Relaxed surfaces of TiCaBr6 (R3)

Miller indices refer to the conventional cell with roughly a = 6.8 Å, c = 18.2 Å. A slab's termination, or an adsorbate's site, needn't be the most stable one. Unless it was free, the lattice is the bulk crystal's, which may come from another functional.

A (0001) slab (18 Br, 3 Ca and 3 Ti atoms), relaxed in r2SCAN+rVV10 with the first 8 atoms held:
24
Lattice="6.8403 0 0 -3.4201 5.9238 0 0 0 30.1051" pbc="T T F"
Br -1.102 2.229 13.561
Br 2.041 3.855 13.561
Br -0.939 5.764 13.561
Ca 0 0 14.967
Ti 0 3.949 15.059
Br 0.997 2.168 16.545
Br -2.042 3.976 16.545
Br 1.044 5.704 16.545
Br -0.96 1.793 7.491
Br 2.348 4.196 7.491
Br -1.388 5.859 7.491
Ca 3.42 1.975 8.913
Ti 0 0 8.993
Br 4.807 0.021 10.469
Br 1.035 1.751 10.469
Br 4.419 4.152 10.469
Br 2.329 0.257 19.631
Br 5.453 1.889 19.631
Br 2.478 3.778 19.631
Ca 0 3.949 21.043
Ti 3.42 1.975 21.125
Br 4.412 0.201 22.608
Br 1.388 2.003 22.608
Br 4.46 3.721 22.608

A (11-26) slab (30 Br, 5 Ca and 5 Ti atoms), relaxed in r2SCAN+rVV10 with the first 16 atoms held:
40
Lattice="9.9496 0 0 -4.7026 10.8744 0 0 0 27.7412" pbc="T T F"
Br -1.263 3.859 11.859
Br -4.45 10.707 12.042
Br -3.159 7.413 12.15
Br 1.971 3.243 13.433
Br 0.599 6.503 13.402
Br -1.296 10.167 13.655
Ca -0.535 1.92 13.826
Ti -3.614 9.194 13.895
Br 3.984 8.28 14.125
Br 5.499 4.253 14.308
Br 6.79 0.959 14.416
Br 0.599 0.049 15.668
Br -2.732 7.664 15.699
Br -1.296 3.713 15.921
Ca 4.712 6.34 16.092
Ti 6.336 2.74 16.161
Br 0.885 9.799 7.203
Br 4.856 2.367 8.195
Br 8.239 0.981 8.478
Ti 6.058 0.34 9.023
Br 1.155 3.073 9.705
Br 0.071 6.338 9.745
Br -1.336 10.582 9.877
Br 2.082 9.317 10.593
Ca 3.562 2.423 10.886
Br 3.352 5.435 11.146
Br 6.152 1.696 11.297
Ti 0.963 4.89 11.504
Ca -0.479 8.48 11.543
Br 0.525 7.827 16.391
Br 4.311 1.44 16.693
Br 2.297 4.998 16.957
Ca 1.671 10.118 17.244
Br 5.84 4.462 17.889
Br 3.788 8.278 17.962
Br 7.569 1.536 18.119
Ti 1.427 6.724 18.612
Br -0.606 5.646 19.034
Br 0.785 8.923 19.695
Br 2.702 5.922 20.417

A (0001) slab (24 Br, 4 Ca and 4 Ti atoms), relaxed in r2SCAN+rVV10 with the first 10 atoms held:
32
Lattice="6.8403 0 0 -3.4201 5.9238 0 0 0 36.1557" pbc="T T F"
Ca 0 0 14.967
Ti 0 3.949 15.059
Br 0.997 2.168 16.545
Br -2.042 3.976 16.545
Br 1.044 5.704 16.545
Br 2.318 0.254 19.611
Br 5.461 1.88 19.611
Br 2.481 3.789 19.611
Ca 0 3.949 21.017
Ti 3.42 1.975 21.11
Br -0.966 1.789 7.494
Br 2.354 4.192 7.494
Br -1.388 5.866 7.494
Ca 3.42 1.975 8.927
Ti 0 0 8.995
Br 4.806 0.012 10.473
Br 1.028 1.755 10.473
Br 4.426 4.156 10.473
Br -1.096 2.233 13.568
Br 2.034 3.858 13.568
Br -0.938 5.757 13.568
Br 4.408 0.198 22.588
Br 1.388 2.008 22.588
Br 4.465 3.718 22.588
Br -0.945 1.802 25.67
Br 2.332 4.205 25.67
Br -1.387 5.841 25.67
Ca 3.42 1.975 27.086
Ti 0 0 27.165
Br 4.807 0.026 28.648
Br 1.039 1.748 28.648
Br 4.414 4.151 28.648
